Relaxed structures: I41md NbAs(001) on P-1 HfZrO4(101) [baddeleyite (-101)]

6 cells of NbAs(001) on 2 of HfZrO4(101), with [010] along [10-1]; the film is strained by +0.3% and −2.5% in the plane and +1.3% along its normal. The learned potential PET-MAD placed the film on the substrate, for up to three pairs of terminations. DFT then relaxed up to 6 Å on each side of the interface, with the rest of the substrate held and the rest of the film rigid, and the same atoms of each slab alone.

The interface (24 As, 20 Hf, 24 Nb, 80 O and 20 Zr atoms), relaxed in r2SCAN+rVV10:
168
Lattice="0.001 6.738 0 -10.3872 0 0 0 0 44.8" pbc="T T F"
O -7.329 5.844 7.046
O -2.135 5.844 7.046
O -6.52 2.094 7.947
O -1.327 2.094 7.947
Hf -7.571 4.057 7.973
Hf -2.377 4.057 7.973
O -8.968 2.438 8.152
O -3.774 2.438 8.152
Hf -7.829 0.579 8.355
Hf -2.635 0.579 8.355
O -8.725 5.322 8.986
O -3.531 5.322 8.986
O -6.083 4.267 9.215
O -0.889 4.267 9.215
Zr -5.305 2.293 9.649
Zr -0.112 2.293 9.649
O -6.433 0.296 9.859
O -1.24 0.296 9.859
O -9.071 0.764 10.176
O -3.878 0.764 10.176
Zr -10.131 5.556 10.399
Zr -4.938 5.556 10.399
O -9.462 3.598 10.935
O -4.268 3.598 10.935
O -6.862 2.464 11.139
O -1.668 2.464 11.139
Hf -7.533 0.568 11.765
Hf -2.339 0.568 11.765
O -6.511 5.305 11.928
O -1.318 5.305 11.928
O -8.998 5.781 12.192
O -3.805 5.781 12.192
Hf -7.953 3.766 12.297
Hf -2.759 3.766 12.297
O -8.608 1.837 12.939
O -3.414 1.837 12.939
O -6.02 0.728 13.13
O -0.827 0.728 13.13
Zr -5.374 5.521 13.775
Zr -0.18 5.521 13.775
O -6.427 3.54 13.915
O -1.234 3.54 13.915
O -9.076 4.016 14.158
O -3.882 4.016 14.158
Zr -10.129 2.035 14.297
Zr -4.936 2.035 14.297
O -9.484 0.089 14.943
O -4.29 0.089 14.943
O -6.896 5.718 15.133
O -1.702 5.718 15.133
Hf -7.546 3.766 15.745
Hf -2.352 3.766 15.745
O -6.512 1.782 15.893
O -1.318 1.782 15.893
O -9.005 2.268 16.148
O -3.811 2.268 16.148
Hf -7.97 0.285 16.296
Hf -2.777 0.285 16.296
O -8.62 5.07 16.907
O -3.426 5.07 16.907
O -6.033 3.961 17.098
O -0.839 3.961 17.098
Zr -5.387 2.016 17.743
Zr -0.193 2.016 17.743
O -6.441 0.034 17.883
O -1.247 0.034 17.883
O -9.089 0.511 18.126
O -3.895 0.511 18.126
Zr -10.142 5.267 18.265
Zr -4.948 5.267 18.265
O -9.496 3.322 18.911
O -4.302 3.322 18.911
O -6.909 2.213 19.102
O -1.715 2.213 19.102
Hf -7.559 0.261 19.713
Hf -2.366 0.261 19.713
O -6.524 5.015 19.861
O -1.331 5.015 19.861
O -9.017 5.501 20.116
O -3.823 5.501 20.116
Hf -7.983 3.517 20.264
Hf -2.789 3.517 20.264
O -8.633 1.565 20.875
O -3.44 1.565 20.875
O -6.046 0.456 21.066
O -0.852 0.456 21.066
Zr -5.361 5.265 21.714
Zr -0.173 5.272 21.743
O -6.463 3.297 21.89
O -1.297 3.367 21.908
O -9.099 3.741 22.078
O -3.901 3.749 22.081
Zr -10.165 1.793 22.208
Zr -4.943 1.758 22.253
O -4.152 6.573 22.717
O -9.413 6.631 22.751
O -6.682 5.414 23.31
O -1.302 5.341 23.609
Hf -7.566 3.488 23.728
O -1.299 1.543 23.78
Hf -2.479 3.472 23.751
O -6.507 1.562 23.894
O -3.817 1.962 24.004
O -9.034 1.994 24.089
Hf -7.972 0.018 24.229
Hf -2.877 0.064 24.331
O -8.835 4.869 24.492
O -3.666 4.888 24.581
Zr -0.171 1.733 25.585
O -1.452 3.43 25.617
Zr -0.127 5.065 25.578
O -6.796 3.546 25.687
O -1.427 0.017 25.942
O -6.768 6.492 25.868
O -4.126 0.221 25.96
Zr -5.67 1.697 26.031
Zr -5.183 5.05 26.033
O -9.32 0.098 26.174
O -4.294 3.163 26.306
O -9.523 3.354 26.507
Nb -7.727 3.364 27.758
Nb -7.632 6.731 27.828
Nb -0.575 0.005 27.971
Nb -0.611 3.372 28.052
Nb -4.152 6.716 28.155
Nb -4.049 3.349 28.255
As -2.334 1.631 28.922
As -5.923 1.681 28.897
As -5.934 5.025 28.895
As -9.284 1.671 28.995
As -9.269 5.074 28.974
As -2.326 5.106 28.953
Nb -7.578 1.675 30.893
Nb -4.137 1.658 30.884
Nb -0.651 1.666 30.9
Nb -7.581 5.032 30.895
Nb -4.145 5.04 30.883
Nb -0.635 5.04 30.902
As -9.309 3.35 31.915
As -5.849 3.351 31.898
As -2.4 3.353 31.89
As -9.305 6.724 31.912
As -5.859 6.72 31.888
As -2.393 6.72 31.895
Nb -9.314 1.668 33.891
Nb -5.852 1.668 33.891
Nb -2.389 1.668 33.891
Nb -9.314 5.037 33.891
Nb -5.851 5.037 33.891
Nb -2.389 5.037 33.891
As -7.584 3.35 34.878
As -4.121 3.35 34.878
As -0.659 3.35 34.878
As -7.583 6.719 34.878
As -4.121 6.719 34.878
As -0.658 6.719 34.878
Nb -9.312 3.349 36.867
Nb -5.849 3.349 36.867
Nb -2.387 3.349 36.867
Nb -9.311 6.718 36.867
Nb -5.849 6.718 36.867
Nb -2.386 6.718 36.867
As -7.584 1.664 37.824
As -4.121 1.664 37.824
As -0.659 1.664 37.824
As -7.583 5.033 37.824
As -4.121 5.033 37.824
As -0.658 5.033 37.824

The strained slab of I41md NbAs(001) alone (24 As and 24 Nb atoms), relaxed in r2SCAN+rVV10:
48
Lattice="0.001 6.738 0 -10.3872 0 0 0 0 23.04" pbc="T T F"
Nb -7.604 3.367 6.635
Nb -0.623 6.735 6.637
Nb -4.089 3.369 6.664
Nb -0.653 3.367 6.687
Nb -7.576 6.736 6.69
Nb -4.139 6.734 6.663
As -9.309 1.683 7.493
As -5.85 1.703 7.466
As -2.379 1.661 7.466
As -5.85 5.03 7.469
As -9.308 5.05 7.495
As -2.378 5.072 7.469
Nb -4.114 1.682 9.445
Nb -4.114 5.051 9.446
Nb -7.575 1.679 9.455
Nb -0.654 1.685 9.455
Nb -0.653 5.048 9.456
Nb -7.575 5.054 9.456
As -5.843 3.366 10.45
As -2.386 3.366 10.449
As -5.842 6.736 10.449
As -2.386 6.736 10.45
As -9.308 3.366 10.454
As -9.308 6.736 10.454
Nb -9.307 1.682 12.433
Nb -5.845 1.682 12.433
Nb -2.383 1.682 12.433
Nb -9.307 5.051 12.433
Nb -5.845 5.051 12.433
Nb -2.382 5.051 12.433
As -7.577 3.365 13.419
As -4.115 3.365 13.419
As -0.652 3.365 13.419
As -7.576 6.734 13.419
As -4.114 6.734 13.419
As -0.652 6.734 13.419
Nb -9.305 3.364 15.408
Nb -5.843 3.364 15.408
Nb -2.38 3.364 15.408
Nb -9.305 6.732 15.408
Nb -5.842 6.732 15.408
Nb -2.38 6.732 15.408
As -7.577 1.679 16.366
As -4.115 1.679 16.366
As -0.652 1.679 16.366
As -7.577 5.048 16.366
As -4.114 5.048 16.366
As -0.652 5.048 16.366

The interface (24 As, 20 Hf, 24 Nb, 80 O and 20 Zr atoms), relaxed in r2SCAN+rVV10:
168
Lattice="0.001 6.738 0 -10.3872 0 0 0 0 44.8" pbc="T T F"
O -5.539 0.855 6.993
O -0.345 0.855 6.993
O -6.368 3.836 7.916
O -1.175 3.836 7.916
Zr -5.311 5.802 7.937
Zr -0.117 5.802 7.937
O -9.09 4.189 8.131
O -3.897 4.189 8.131
Zr -10.237 2.324 8.316
Zr -5.044 2.324 8.316
O -9.373 0.339 8.981
O -4.179 0.339 8.981
O -6.825 6.022 9.17
O -1.632 6.022 9.17
Hf -7.577 4.038 9.613
Hf -2.383 4.038 9.613
O -6.472 2.04 9.822
O -1.278 2.04 9.822
O -8.978 2.516 10.151
O -3.784 2.516 10.151
Hf -7.94 0.568 10.364
Hf -2.746 0.568 10.364
O -8.601 5.343 10.891
O -3.408 5.343 10.891
O -6.024 4.213 11.083
O -0.831 4.213 11.083
Zr -5.363 2.322 11.748
Zr -0.17 2.322 11.748
O -6.402 0.323 11.898
O -1.208 0.323 11.898
O -9.065 0.786 12.147
O -3.871 0.786 12.147
Zr -10.119 5.521 12.252
Zr -4.926 5.521 12.252
O -9.47 3.595 12.924
O -4.277 3.595 12.924
O -6.883 2.486 13.115
O -1.69 2.486 13.115
Hf -7.534 0.533 13.726
Hf -2.34 0.533 13.726
O -6.498 5.287 13.874
O -1.305 5.287 13.874
O -8.991 5.774 14.129
O -3.798 5.774 14.129
Hf -7.957 3.79 14.277
Hf -2.764 3.79 14.277
O -8.608 1.837 14.889
O -3.414 1.837 14.889
O -6.02 0.728 15.079
O -0.827 0.728 15.079
Zr -5.374 5.521 15.725
Zr -0.18 5.521 15.725
O -6.427 3.54 15.864
O -1.234 3.54 15.864
O -9.076 4.016 16.107
O -3.882 4.016 16.107
Zr -10.129 2.035 16.247
Zr -4.936 2.035 16.247
O -9.484 0.089 16.892
O -4.29 0.089 16.892
O -6.896 5.718 17.083
O -1.702 5.718 17.083
Hf -7.546 3.766 17.695
Hf -2.352 3.766 17.695
O -6.512 1.782 17.842
O -1.318 1.782 17.842
O -9.005 2.268 18.097
O -3.811 2.268 18.097
Hf -7.97 0.285 18.245
Hf -2.777 0.285 18.245
O -8.62 5.07 18.857
O -3.426 5.07 18.857
O -6.033 3.961 19.047
O -0.839 3.961 19.047
Zr -5.387 2.016 19.693
Zr -0.193 2.016 19.693
O -6.441 0.034 19.832
O -1.247 0.034 19.832
O -9.089 0.511 20.075
O -3.895 0.511 20.075
Zr -10.142 5.267 20.215
Zr -4.948 5.267 20.215
O -9.496 3.322 20.86
O -4.302 3.322 20.86
O -6.909 2.213 21.051
O -1.715 2.213 21.051
Hf -7.59 0.274 21.67
Hf -2.4 0.282 21.705
O -6.509 5.032 21.85
O -1.284 5.113 21.866
O -3.827 5.497 22.045
O -9.027 5.508 22.051
Hf -8.005 3.506 22.228
Hf -2.783 3.544 22.191
O -8.786 1.577 22.678
O -3.541 1.641 22.703
O -6.275 0.426 23.246
O -1.315 0.341 23.589
Zr -5.401 5.249 23.699
Zr -0.103 5.218 23.715
O -1.307 3.305 23.76
O -6.488 3.327 23.9
O -9.147 3.707 23.946
O -3.906 3.741 24.054
Zr -4.978 1.771 24.198
Zr -10.078 1.819 24.294
O -4.107 6.617 24.458
O -9.281 6.638 24.56
Hf -2.444 0.076 25.547
Hf -2.413 3.486 25.558
O -1.138 5.181 25.594
O -6.193 5.31 25.667
O -6.226 1.461 25.821
O -1.157 1.768 25.897
O -8.795 1.978 25.922
Hf -7.797 0.044 25.995
Hf -7.26 3.436 25.995
O -3.631 1.845 26.107
O -8.639 4.889 26.252
O -3.442 5.104 26.45
Nb -5.239 5.108 27.734
Nb -5.347 1.743 27.787
Nb -1.995 1.752 27.94
Nb -1.968 5.121 28.009
Nb -8.815 1.725 28.126
Nb -8.911 5.093 28.211
As -7.026 0.031 28.856
As -3.696 0.09 28.926
As -0.25 0.109 28.912
As -7.043 3.431 28.859
As -0.24 3.381 28.885
As -3.679 3.414 28.951
Nb -8.816 0.047 30.837
Nb -8.826 3.404 30.842
Nb -5.38 0.039 30.853
Nb -1.942 0.049 30.858
Nb -5.385 3.421 30.852
Nb -1.925 3.411 30.857
As -7.102 1.727 31.846
As -0.177 5.099 31.846
As -3.657 1.732 31.869
As -0.181 1.727 31.851
As -7.112 5.097 31.856
As -3.652 5.096 31.871
Nb -7.109 0.044 33.847
Nb -3.646 0.044 33.847
Nb -0.184 0.044 33.847
Nb -7.108 3.413 33.847
Nb -3.646 3.413 33.847
Nb -0.183 3.413 33.847
As -8.841 1.727 34.834
As -5.378 1.727 34.834
As -1.916 1.727 34.834
As -8.84 5.096 34.834
As -5.378 5.096 34.834
As -1.915 5.096 34.834
Nb -7.106 1.725 36.823
Nb -3.644 1.725 36.823
Nb -0.181 1.725 36.823
Nb -7.106 5.094 36.823
Nb -3.643 5.094 36.823
Nb -0.181 5.094 36.823
As -8.841 0.041 37.78
As -5.378 0.041 37.78
As -1.916 0.041 37.78
As -8.84 3.41 37.78
As -5.378 3.41 37.78
As -1.915 3.41 37.78
